Relaxed structures from a DFT study of NH2NH adsorbed on Rh(111) precovered with 4.0 Cl per nm²

They can include metastable forms and reference structures, such as a clean host or a free molecule. Learned potentials proposed many of the starting structures, and made any amorphous part.

A slab (Cl4H3N2Rh64), relaxed in rev-vdW-DF2 with the first 32 atoms held:
73
Lattice="10.7803 0 0 -5.3901 9.336 0 0 0 22.5" pbc="T T F"
Rh 0 1.556 6
Rh 2.695 1.556 6
Rh 5.39 1.556 6
Rh 8.085 1.556 6
Rh -1.347 3.89 6
Rh 1.347 3.89 6
Rh 4.043 3.89 6
Rh 6.738 3.89 6
Rh -2.695 6.224 6
Rh 0 6.224 6
Rh 2.695 6.224 6
Rh 5.39 6.224 6
Rh -4.043 8.558 6
Rh -1.348 8.558 6
Rh 1.348 8.558 6
Rh 4.043 8.558 6
Rh 1.347 0.778 8.2
Rh 4.043 0.778 8.2
Rh 6.738 0.778 8.2
Rh 9.433 0.778 8.2
Rh 0 3.112 8.2
Rh 2.695 3.112 8.2
Rh 5.39 3.112 8.2
Rh 8.085 3.112 8.2
Rh -1.347 5.446 8.2
Rh 1.347 5.446 8.2
Rh 4.043 5.446 8.2
Rh 6.738 5.446 8.2
Rh -2.695 7.78 8.2
Rh 0 7.78 8.2
Rh 2.695 7.78 8.2
Rh 5.39 7.78 8.2
Rh 9.428 2.331 10.348
Rh 8.074 4.674 10.349
Rh 0.003 0.002 10.361
Rh 2.696 0.002 10.441
Rh 5.39 0.003 10.358
Rh 1.353 2.348 10.392
Rh 4.039 2.338 10.354
Rh 6.73 2.332 10.359
Rh -0.009 4.665 10.364
Rh 2.701 4.668 10.361
Rh 5.389 4.675 10.426
Rh -4.045 7.011 10.357
Rh -1.336 7.003 10.394
Rh 1.345 7.011 10.36
Rh 4.026 6.995 10.384
Rh 2.702 9.331 10.421
Rh 8.095 1.528 12.548
Rh 0.003 1.56 12.514
Rh 5.383 1.556 12.51
Rh -1.374 3.883 12.52
Rh -2.699 6.232 12.513
Rh 2.674 1.579 12.578
Rh 1.282 3.905 12.575
Rh 4.062 3.876 12.559
Rh 6.714 3.914 12.554
Rh -0.028 6.171 12.572
Rh 2.71 6.234 12.554
Rh 5.39 6.203 12.559
Rh -1.344 8.541 12.582
Rh -4.017 8.575 12.562
Rh 1.34 8.585 12.562
Rh 4.017 8.575 12.558
N 0.857 5.174 14.16
Cl 8.072 3.117 14.423
Cl 5.386 7.788 14.434
N 2.061 5.868 14.542
Cl 3.494 2.697 14.589
Cl 0.039 8.727 14.586
H 0.313 4.854 14.972
H 2.693 5.246 15.067
H 1.84 6.728 15.065

A slab (Cl4H3N2Rh64), relaxed in rev-vdW-DF2 with the first 32 atoms held:
73
Lattice="10.7803 0 0 -5.3901 9.336 0 0 0 22.5" pbc="T T F"
Rh 0 1.556 6
Rh 2.695 1.556 6
Rh 5.39 1.556 6
Rh 8.085 1.556 6
Rh -1.347 3.89 6
Rh 1.347 3.89 6
Rh 4.043 3.89 6
Rh 6.738 3.89 6
Rh -2.695 6.224 6
Rh 0 6.224 6
Rh 2.695 6.224 6
Rh 5.39 6.224 6
Rh -4.043 8.558 6
Rh -1.348 8.558 6
Rh 1.348 8.558 6
Rh 4.043 8.558 6
Rh 1.347 0.778 8.2
Rh 4.043 0.778 8.2
Rh 6.738 0.778 8.2
Rh 9.433 0.778 8.2
Rh 0 3.112 8.2
Rh 2.695 3.112 8.2
Rh 5.39 3.112 8.2
Rh 8.085 3.112 8.2
Rh -1.347 5.446 8.2
Rh 1.347 5.446 8.2
Rh 4.043 5.446 8.2
Rh 6.738 5.446 8.2
Rh -2.695 7.78 8.2
Rh 0 7.78 8.2
Rh 2.695 7.78 8.2
Rh 5.39 7.78 8.2
Rh 5.392 0.006 10.335
Rh 9.427 2.339 10.346
Rh 8.101 0.007 10.399
Rh 1.352 2.335 10.35
Rh 4.052 2.328 10.375
Rh 6.733 2.336 10.362
Rh 0.003 4.661 10.405
Rh 2.697 4.677 10.372
Rh 5.388 4.665 10.435
Rh 8.08 4.673 10.357
Rh -1.337 7.004 10.4
Rh 1.344 7.024 10.379
Rh 4.025 6.993 10.387
Rh 6.734 7 10.357
Rh -2.699 9.331 10.416
Rh 5.39 9.333 10.357
Rh 2.675 1.532 12.542
Rh 8.12 1.55 12.527
Rh -0.007 1.558 12.503
Rh -1.334 3.903 12.546
Rh 1.32 3.867 12.527
Rh -2.687 6.222 12.517
Rh 4.023 8.578 12.55
Rh 5.386 1.527 12.568
Rh 4.067 3.885 12.564
Rh 6.712 3.909 12.568
Rh -0.011 6.221 12.568
Rh 5.383 6.195 12.564
Rh 2.664 6.26 12.579
Rh -1.394 8.539 12.575
Rh -4.036 8.566 12.554
Rh 1.325 8.603 12.575
N 5.852 0.309 14.161
Cl 2.746 3.017 14.442
Cl 8.082 3.124 14.434
Cl 5.378 7.776 14.426
Cl 1.278 6.21 14.614
N -0.719 8.918 14.563
H 6.404 0.637 14.965
H 4.034 0.174 15.112
H -0.459 8.058 15.07

A slab (Cl4H3N2Rh64), relaxed in rev-vdW-DF2 with the first 32 atoms held:
73
Lattice="10.7803 0 0 -5.3901 9.336 0 0 0 22.5" pbc="T T F"
Rh 0 1.556 6
Rh 2.695 1.556 6
Rh 5.39 1.556 6
Rh 8.085 1.556 6
Rh -1.347 3.89 6
Rh 1.347 3.89 6
Rh 4.043 3.89 6
Rh 6.738 3.89 6
Rh -2.695 6.224 6
Rh 0 6.224 6
Rh 2.695 6.224 6
Rh 5.39 6.224 6
Rh -4.043 8.558 6
Rh -1.348 8.558 6
Rh 1.348 8.558 6
Rh 4.043 8.558 6
Rh 1.347 0.778 8.2
Rh 4.043 0.778 8.2
Rh 6.738 0.778 8.2
Rh 9.433 0.778 8.2
Rh 0 3.112 8.2
Rh 2.695 3.112 8.2
Rh 5.39 3.112 8.2
Rh 8.085 3.112 8.2
Rh -1.347 5.446 8.2
Rh 1.347 5.446 8.2
Rh 4.043 5.446 8.2
Rh 6.738 5.446 8.2
Rh -2.695 7.78 8.2
Rh 0 7.78 8.2
Rh 2.695 7.78 8.2
Rh 5.39 7.78 8.2
Rh 4.034 2.337 10.338
Rh 0.005 0.002 10.354
Rh 2.683 0.009 10.414
Rh 5.374 0.005 10.392
Rh 8.094 0.014 10.398
Rh 6.722 2.333 10.372
Rh 9.423 2.34 10.354
Rh 1.347 2.352 10.384
Rh -0.012 4.661 10.373
Rh 2.7 4.666 10.361
Rh 5.389 4.669 10.429
Rh 8.07 4.687 10.38
Rh -1.343 7.002 10.369
Rh 1.343 7.005 10.353
Rh 4.026 6.992 10.385
Rh 6.731 7.006 10.368
Rh 0.005 1.568 12.514
Rh -1.339 3.889 12.533
Rh 1.315 3.875 12.531
Rh 6.721 3.919 12.548
Rh -0.003 6.235 12.523
Rh 2.698 6.228 12.546
Rh -4.054 8.615 12.541
Rh 1.356 8.569 12.512
Rh 5.406 1.517 12.566
Rh 8.094 1.529 12.555
Rh 2.7 1.577 12.602
Rh 4.057 3.85 12.591
Rh -2.682 6.233 12.56
Rh 5.367 6.192 12.564
Rh -1.331 8.546 12.565
Rh 4.004 8.578 12.551
N 3.562 2.605 14.176
Cl 8.067 3.113 14.446
Cl 1.399 5.409 14.445
Cl 5.303 7.79 14.416
N 4.759 1.888 14.561
Cl -1.947 7.396 14.581
H 3.022 2.936 14.987
H 4.534 1.028 15.08
H 5.407 2.488 15.091
